Relaxed structures from a DFT study of Ti on Zr's site in a stack of monoclinic ZrO2(010) between TiN(001) electrodes with 5.5 more O per nm²

They can include metastable forms and reference structures, such as a clean host or a free molecule. Learned potentials proposed many of the starting structures, and made any amorphous part.

A periodic cell (N60O124Ti61Zr55), relaxed in r2SCAN:
300
Lattice="10.6607 0 0 3.6445 10.1684 0 0.5174 -0.2549 30.6042" pbc="T T T"
Ti 5.813 7.666 0.02
N 11.226 2.223 0.124
N 11.939 6.368 0.15
Ti 9.85 6.628 0.064
N 6.097 9.816 0.116
N 8.917 0.384 0.202
N 4.821 1.273 0.157
N 7.193 3.001 0.17
N 3.034 3.844 0.201
N 5.388 5.587 0.206
N 7.823 7.202 0.244
N 3.658 8.102 0.207
N 10.207 8.902 0.232
N 9.546 4.664 0.255
Ti 11.299 2.11 2.148
N 0.339 0.041 2.231
Ti 8.951 0.457 2.205
N 6.86 0.878 2.206
Ti 4.777 1.301 2.193
N 2.712 1.719 2.207
N 9.237 2.549 2.21
Ti 7.182 2.976 2.228
N 5.096 3.424 2.18
Ti 3.016 3.786 2.232
N 11.632 4.249 2.175
N 7.477 5.101 2.236
N 3.344 5.981 2.194
N 9.881 6.778 2.227
N 5.739 7.677 2.21
Ti 3.661 8.147 2.228
N 12.257 8.496 2.209
N 8.127 9.343 2.175
Ti 6.034 9.842 2.185
Ti 9.559 4.63 2.263
Ti 5.398 5.543 2.27
Ti 11.952 6.376 2.255
Ti 7.816 7.21 2.284
Ti 10.209 8.936 2.271
N 4.784 1.29 4.327
Ti 2.717 1.696 4.34
N 11.312 2.132 4.323
N 7.173 2.986 4.339
Ti 5.094 3.407 4.332
N 3.033 3.827 4.33
Ti 11.642 4.226 4.308
N 5.413 5.54 4.349
Ti 3.342 5.961 4.317
Ti 5.727 7.671 4.335
Ti 8.12 9.346 4.299
N 6.042 9.773 4.329
Ti 0.319 0.042 4.377
N 8.922 0.449 4.36
Ti 6.86 0.869 4.355
Ti 9.246 2.548 4.352
N 9.56 4.661 4.36
Ti 7.481 5.091 4.359
N 11.944 6.363 4.352
Ti 9.88 6.78 4.36
N 7.802 7.219 4.37
N 3.659 8.085 4.357
Ti 12.254 8.505 4.375
N 10.185 8.911 4.36
Ti 4.785 1.251 6.447
Ti 7.187 2.979 6.438
Ti 3.016 3.829 6.431
Ti 5.393 5.559 6.434
N 8.104 9.334 6.444
N 0.299 0.021 6.498
Ti 8.911 0.486 6.481
N 6.854 0.866 6.498
N 2.723 1.695 6.476
Ti 11.302 2.158 6.481
N 9.238 2.552 6.493
N 5.111 3.414 6.455
N 11.633 4.236 6.466
Ti 9.573 4.622 6.452
N 7.479 5.101 6.48
N 3.345 5.952 6.485
Ti 11.969 6.313 6.466
N 9.879 6.763 6.505
Ti 7.793 7.245 6.456
N 5.718 7.655 6.506
Ti 3.652 8.056 6.456
N 12.245 8.495 6.521
Ti 10.15 8.925 6.468
Ti 6.049 9.759 6.474
N 4.844 1.377 8.417
N 11.281 2.104 8.445
N 3.115 3.788 8.413
N 5.908 9.775 8.429
N 7.175 2.984 8.544
N 9.493 4.643 8.493
N 5.414 5.526 8.455
N 11.967 6.389 8.48
N 7.855 7.187 8.533
N 10.147 8.891 8.496
N 8.876 0.502 8.612
Ti 5.099 3.436 8.645
N 3.633 8.053 8.61
Ti 6.846 0.933 8.712
Ti 9.938 6.586 8.666
Ti 12.232 8.433 8.704
Ti 0.243 0.09 8.787
Ti 7.408 5.106 8.752
Ti 5.654 7.694 8.772
Ti 2.883 1.469 8.911
Ti 9.269 2.68 9.039
Ti 3.352 5.914 8.983
Ti 11.928 3.949 9.134
Ti 8.276 9.053 9.128
O 3.694 0.339 10.282
O 2.21 2.392 10.396
O 10.61 3.53 10.524
O 2.289 4.999 10.476
O 10.162 6.229 10.55
O 6.128 8.092 10.48
O 10.694 0.486 10.639
O 6.707 0.834 10.631
O 4.924 3.455 10.579
O 7.412 4.97 10.594
O 11.98 8.594 10.59
O 4.384 6.137 10.659
O 8.922 8.568 10.809
O 8.51 2.506 10.944
Zr 8.758 0.323 11.511
Zr 9.136 4.669 11.588
Ti 3.677 4.693 11.706
Zr 6.424 2.634 11.798
Zr 11.579 2.202 11.956
Zr 10.619 7.621 11.989
Zr 7.941 9.906 12.009
Zr 5.306 7.318 12.14
O 4.956 1.427 12.819
O 2.369 3.658 12.93
O 9.129 6.313 12.868
O 10.075 1.161 12.967
O 3.716 6.141 12.957
O 2.231 1.034 13.085
O 10.386 3.69 13.115
O 7.702 3.769 13.11
O 5.021 3.851 13.093
O 6.797 8.687 13.139
O 12.089 8.939 13.057
O 7.493 1.19 13.152
O 4.198 8.661 13.162
O 9.452 8.881 13.249
O 11.696 6.394 13.303
O 6.433 6.257 13.407
Zr 3.63 2.413 14.096
Zr 13.335 7.502 14.111
Zr 8.958 2.392 14.18
Zr 8.076 7.374 14.232
Zr 6.271 4.617 14.63
Zr 11.607 4.711 14.567
Zr 5.402 9.711 14.574
Zr 10.78 9.785 14.636
O 3.495 0.653 15.25
O 8.77 0.714 15.4
O 7.926 5.733 15.423
O 2.573 5.79 15.354
O 2.171 3.272 15.627
O 4.827 3.269 15.641
O 7.504 3.238 15.733
O 10.183 3.302 15.671
O 3.942 8.37 15.679
O 6.601 8.366 15.723
O 9.292 8.352 15.722
O 11.951 8.378 15.691
O 0.819 0.697 15.967
O 6.113 0.702 16.005
O 5.281 5.75 16.039
O 10.608 5.773 15.999
Zr 3.58 4.675 16.738
Zr 8.94 4.638 16.805
Zr 13.411 9.743 16.774
Zr 8.052 9.75 16.754
Zr 6.215 2.374 17.225
Zr 11.566 2.381 17.184
Zr 5.354 7.456 17.215
Zr 10.689 7.464 17.214
O 4.487 1.292 17.906
O 9.857 1.297 17.921
O 3.638 6.373 17.917
O 8.998 6.363 17.942
O 2.323 3.75 18.221
O 12.135 8.836 18.245
O 7.66 3.749 18.283
O 4.988 3.76 18.32
O 10.333 3.758 18.323
O 6.804 8.835 18.257
O 4.137 8.851 18.329
O 9.465 8.85 18.335
O 1.831 1.28 18.644
O 7.155 1.278 18.664
O 6.3 6.367 18.676
O 11.635 6.367 18.672
Zr 8.889 2.349 19.381
Zr 3.543 2.363 19.368
Zr 8.027 7.443 19.381
Zr 13.36 7.445 19.38
Zr 6.259 4.643 19.827
Zr 11.586 4.65 19.82
Zr 5.408 9.732 19.823
Zr 10.731 9.724 19.826
O 3.494 0.631 20.512
O 8.82 0.628 20.519
O 2.663 5.708 20.512
O 7.986 5.711 20.524
O 2.149 3.248 20.922
O 4.817 3.24 20.864
O 10.139 3.246 20.863
O 3.969 8.323 20.87
O 6.625 8.33 20.936
O 9.295 8.32 20.874
O 11.959 8.326 20.927
O 7.482 3.249 20.962
O 0.8 0.639 21.261
O 6.156 0.62 21.288
O 5.325 5.702 21.302
O 10.644 5.705 21.291
Zr 3.592 4.62 21.992
Zr 8.916 4.62 22.008
Zr 8.058 9.704 21.992
Zr 13.402 9.712 21.986
Zr 6.206 2.355 22.433
Zr 11.526 2.369 22.422
Zr 5.36 7.423 22.445
Zr 10.68 7.432 22.422
O 4.494 1.249 23.13
O 3.627 6.335 23.14
O 8.949 6.348 23.143
O 9.812 1.254 23.172
O 2.316 3.745 23.481
O 4.99 3.727 23.55
O 7.666 3.734 23.54
O 10.319 3.745 23.53
O 4.103 8.801 23.518
O 6.78 8.791 23.483
O 9.442 8.809 23.527
O 12.108 8.816 23.463
O 1.824 1.255 23.806
O 7.162 1.287 23.88
O 6.271 6.322 23.933
O 11.631 6.334 23.878
Zr 3.526 2.326 24.575
Zr 8.898 2.346 24.638
Zr 7.982 7.382 24.607
Zr 13.312 7.386 24.584
Zr 5.32 9.743 25.015
Zr 10.688 9.731 24.975
Zr 6.281 4.58 25.103
Zr 11.604 4.64 25.08
O 3.345 0.629 25.722
O 7.926 5.734 25.837
O 8.654 0.709 25.874
O 2.623 5.694 25.871
O 3.846 8.312 26.044
O 4.835 3.139 26.079
O 2.187 3.18 26.136
O 10.218 3.291 26.053
O 9.213 8.306 26.082
O 11.888 8.394 26.093
O 6.496 8.36 26.202
O 5.889 0.561 26.338
O 11.249 0.676 26.313
O 7.528 3.249 26.303
O 10.571 5.85 26.41
O 5.196 5.605 26.469
Zr 7.909 9.681 27.199
Zr 13.314 9.672 27.24
Zr 3.607 4.417 27.284
Zr 9.08 4.674 27.28
Zr 5.12 7.335 27.521
Zr 6.221 2.136 27.563
Zr 11.559 2.254 27.637
Zr 10.579 7.644 27.598
O 4.431 1.147 28.378
O 4.197 8.912 28.472
O 10.02 3.297 28.577
O 2.052 3.779 28.636
O 12.253 8.372 28.641
O 2.081 0.797 28.669
O 7.424 0.949 28.691
O 10.205 0.968 28.702
O 5.268 3.514 28.712
O 3.883 5.987 28.668
O 9.119 8.774 28.67
O 7.762 4.792 28.776
O 10.122 6.154 28.817
O 6.557 7.547 28.815
Ti 0.752 -0.133 29.971
Ti 3.346 1.213 30.057
Ti 9.78 2.367 30.251
Ti 7.367 0.733 30.486
Ti 12.277 3.977 30.536
Ti 7.942 4.851 30.537
Ti 12.662 8.272 30.548
Ti 5.498 3.305 30.591
Ti 3.867 5.867 30.572
Ti 8.784 8.983 30.596

A periodic cell (N60O124Ti61Zr55), relaxed in r2SCAN:
300
Lattice="10.6607 0 0 3.6445 10.1684 0 0.5174 -0.2549 30.6042" pbc="T T T"
Ti 5.799 7.666 0.026
N 11.213 2.227 0.126
N 11.926 6.371 0.149
Ti 9.837 6.629 0.064
N 6.082 9.822 0.117
N 8.906 0.393 0.203
N 4.809 1.276 0.158
N 7.181 3.005 0.172
N 3.021 3.847 0.201
N 5.376 5.592 0.202
N 7.814 7.204 0.243
N 3.645 8.108 0.203
N 10.194 8.909 0.232
N 9.533 4.668 0.255
N 0.326 0.045 2.234
Ti 8.937 0.463 2.209
N 6.845 0.882 2.207
Ti 4.763 1.306 2.193
N 2.699 1.723 2.211
Ti 11.286 2.116 2.151
N 9.224 2.555 2.212
Ti 7.17 2.981 2.228
N 5.083 3.428 2.179
Ti 3.002 3.791 2.234
N 11.619 4.254 2.175
N 7.464 5.104 2.236
N 3.33 5.987 2.193
N 9.868 6.782 2.227
N 5.725 7.683 2.207
Ti 3.647 8.154 2.225
N 12.243 8.502 2.207
N 8.112 9.348 2.175
Ti 6.019 9.847 2.183
Ti 9.546 4.633 2.263
Ti 5.384 5.547 2.269
Ti 11.939 6.378 2.256
Ti 7.803 7.212 2.285
Ti 10.192 8.941 2.27
N 4.767 1.294 4.329
Ti 2.703 1.697 4.344
N 11.299 2.136 4.324
N 7.158 2.99 4.338
Ti 5.077 3.413 4.329
N 3.019 3.833 4.33
Ti 11.631 4.231 4.309
N 5.398 5.545 4.348
Ti 3.329 5.973 4.316
Ti 5.71 7.674 4.32
Ti 8.1 9.348 4.298
N 6.027 9.776 4.337
Ti 0.309 0.046 4.382
N 8.907 0.455 4.358
Ti 6.842 0.872 4.359
Ti 9.233 2.552 4.355
N 9.546 4.666 4.36
Ti 7.466 5.098 4.359
N 11.929 6.37 4.35
Ti 9.864 6.788 4.363
N 7.785 7.223 4.373
N 3.643 8.092 4.356
Ti 12.235 8.511 4.37
N 10.167 8.916 4.36
Ti 4.762 1.258 6.449
Ti 7.17 2.984 6.435
Ti 3.002 3.837 6.427
Ti 5.386 5.574 6.431
N 0.287 0.036 6.505
Ti 8.888 0.494 6.472
N 6.831 0.871 6.499
N 2.709 1.699 6.478
Ti 11.294 2.168 6.481
N 9.223 2.558 6.5
N 5.097 3.421 6.451
N 11.62 4.247 6.46
Ti 9.561 4.624 6.45
N 7.47 5.099 6.475
N 3.332 5.965 6.502
Ti 11.952 6.325 6.457
N 9.862 6.768 6.507
Ti 7.761 7.245 6.459
N 5.702 7.654 6.516
Ti 3.653 8.071 6.467
N 12.222 8.507 6.507
Ti 10.116 8.931 6.471
N 8.082 9.335 6.452
Ti 6.04 9.742 6.506
N 4.825 1.41 8.413
N 11.279 2.125 8.445
N 3.106 3.802 8.405
N 5.419 5.501 8.432
N 7.162 2.986 8.546
N 9.481 4.643 8.497
N 11.957 6.396 8.477
N 7.82 7.159 8.541
N 3.592 8.123 8.537
N 10.108 8.891 8.492
N 5.899 9.768 8.46
N 8.855 0.501 8.613
Ti 5.084 3.46 8.635
Ti 0.229 0.095 8.741
Ti 6.813 0.927 8.705
Ti 7.42 5.084 8.745
Ti 9.936 6.6 8.654
Ti 12.194 8.479 8.691
Ti 2.883 1.468 8.919
Ti 3.317 5.976 8.901
Ti 9.249 2.683 9.016
Ti 5.586 7.588 8.951
Ti 11.941 3.949 9.14
Ti 8.19 9.003 9.153
O 3.714 0.395 10.296
O 2.225 2.436 10.397
O 4.467 6.594 10.401
O 10.653 3.572 10.55
O 2.406 5.082 10.466
O 10.165 6.238 10.545
O 6.393 8.186 10.528
O 10.699 0.512 10.631
O 6.703 0.865 10.633
O 4.922 3.549 10.601
O 7.418 4.973 10.603
O 11.978 8.609 10.581
O 8.991 8.59 10.809
O 8.532 2.518 10.929
Zr 8.753 0.333 11.494
Zr 9.154 4.675 11.581
Zr 6.433 2.658 11.795
Ti 3.624 4.612 11.756
Zr 11.556 2.159 11.928
Zr 10.638 7.625 11.976
Zr 7.983 9.891 11.99
Zr 5.386 7.364 12.086
O 4.955 1.432 12.803
O 3.748 6.149 12.777
O 2.425 3.665 12.894
O 9.157 6.308 12.876
O 10.061 1.141 12.962
O 12.116 8.936 13.048
O 2.206 1.068 13.126
O 10.424 3.667 13.121
O 5.051 3.84 13.129
O 7.729 3.773 13.107
O 4.243 8.647 13.146
O 7.494 1.196 13.151
O 6.834 8.715 13.162
O 11.734 6.385 13.284
O 9.482 8.875 13.256
O 6.439 6.27 13.41
Zr 3.662 2.389 14.118
Zr 13.371 7.495 14.069
Zr 8.975 2.39 14.18
Zr 8.1 7.376 14.236
Zr 6.299 4.62 14.632
Zr 11.618 4.72 14.566
Zr 5.425 9.707 14.579
Zr 10.808 9.779 14.635
O 3.524 0.648 15.258
O 2.649 5.769 15.271
O 8.792 0.71 15.398
O 7.966 5.729 15.416
O 2.184 3.276 15.61
O 7.524 3.236 15.733
O 4.847 3.26 15.658
O 10.196 3.302 15.675
O 9.321 8.346 15.725
O 3.967 8.367 15.658
O 6.63 8.361 15.733
O 11.987 8.361 15.675
O 0.842 0.692 15.973
O 6.14 0.695 16.008
O 5.315 5.742 16.048
O 10.659 5.767 16.009
Zr 3.602 4.672 16.732
Zr 8.96 4.633 16.812
Zr 8.079 9.742 16.765
Zr 13.436 9.735 16.766
Zr 6.233 2.371 17.226
Zr 11.58 2.38 17.182
Zr 5.374 7.453 17.214
Zr 10.714 7.469 17.215
O 4.506 1.289 17.907
O 9.873 1.294 17.916
O 3.637 6.379 17.889
O 9.017 6.366 17.935
O 2.34 3.749 18.208
O 12.152 8.836 18.236
O 7.678 3.748 18.281
O 5.003 3.762 18.319
O 10.35 3.756 18.324
O 4.155 8.847 18.323
O 6.823 8.834 18.261
O 9.484 8.85 18.336
O 1.845 1.281 18.644
O 7.171 1.278 18.669
O 6.309 6.367 18.68
O 11.647 6.37 18.677
Zr 8.906 2.344 19.381
Zr 3.558 2.363 19.367
Zr 8.043 7.439 19.383
Zr 13.376 7.443 19.377
Zr 6.273 4.641 19.83
Zr 11.601 4.65 19.821
Zr 5.424 9.732 19.823
Zr 10.746 9.725 19.829
O 3.509 0.631 20.51
O 8.836 0.625 20.517
O 2.686 5.704 20.5
O 8.004 5.707 20.519
O 2.162 3.247 20.918
O 4.831 3.238 20.862
O 10.153 3.245 20.862
O 3.984 8.321 20.865
O 6.64 8.328 20.936
O 9.309 8.319 20.872
O 11.974 8.322 20.923
O 7.496 3.246 20.962
O 0.815 0.637 21.26
O 6.171 0.618 21.289
O 5.342 5.698 21.305
O 10.661 5.702 21.293
Zr 3.605 4.618 21.993
Zr 8.929 4.616 22.01
Zr 8.07 9.702 21.994
Zr 13.416 9.709 21.988
Zr 6.217 2.355 22.435
Zr 11.537 2.368 22.422
Zr 5.372 7.422 22.444
Zr 10.691 7.432 22.423
O 4.502 1.249 23.127
O 3.634 6.336 23.133
O 8.957 6.348 23.138
O 9.82 1.254 23.169
O 2.325 3.744 23.478
O 4.999 3.727 23.548
O 7.676 3.733 23.539
O 10.328 3.744 23.53
O 4.114 8.8 23.516
O 6.79 8.79 23.481
O 9.452 8.809 23.525
O 12.117 8.815 23.46
O 1.831 1.253 23.805
O 7.17 1.286 23.881
O 6.277 6.322 23.935
O 11.638 6.334 23.879
Zr 3.533 2.325 24.575
Zr 8.905 2.344 24.64
Zr 7.99 7.381 24.607
Zr 13.321 7.383 24.584
Zr 5.327 9.742 25.017
Zr 10.695 9.731 24.978
Zr 6.287 4.58 25.105
Zr 11.611 4.64 25.083
O 3.352 0.628 25.718
O 7.934 5.733 25.835
O 8.661 0.706 25.872
O 2.632 5.692 25.865
O 3.854 8.311 26.041
O 4.839 3.138 26.077
O 2.192 3.178 26.135
O 10.221 3.292 26.053
O 9.221 8.305 26.079
O 11.895 8.391 26.092
O 6.503 8.358 26.2
O 5.898 0.561 26.34
O 11.255 0.676 26.311
O 7.531 3.247 26.302
O 10.581 5.848 26.414
O 5.204 5.602 26.473
Zr 7.917 9.679 27.197
Zr 13.32 9.668 27.24
Zr 3.612 4.413 27.29
Zr 9.083 4.676 27.284
Zr 5.125 7.334 27.523
Zr 6.218 2.141 27.567
Zr 11.557 2.255 27.638
Zr 10.584 7.645 27.6
O 4.428 1.144 28.376
O 4.203 8.915 28.468
O 10.017 3.296 28.579
O 2.046 3.783 28.634
O 12.252 8.377 28.643
O 2.076 0.805 28.67
O 7.419 0.955 28.695
O 10.201 0.967 28.7
O 5.253 3.516 28.709
O 3.878 5.99 28.665
O 9.119 8.772 28.669
O 7.755 4.788 28.772
O 10.112 6.154 28.815
O 6.556 7.551 28.818
Ti 0.745 -0.131 29.972
Ti 3.338 1.217 30.056
Ti 9.771 2.364 30.252
Ti 7.356 0.735 30.488
Ti 12.267 3.982 30.537
Ti 7.929 4.853 30.534
Ti 5.486 3.309 30.598
Ti 3.856 5.871 30.569
Ti 12.652 8.278 30.559
Ti 8.773 8.984 30.596
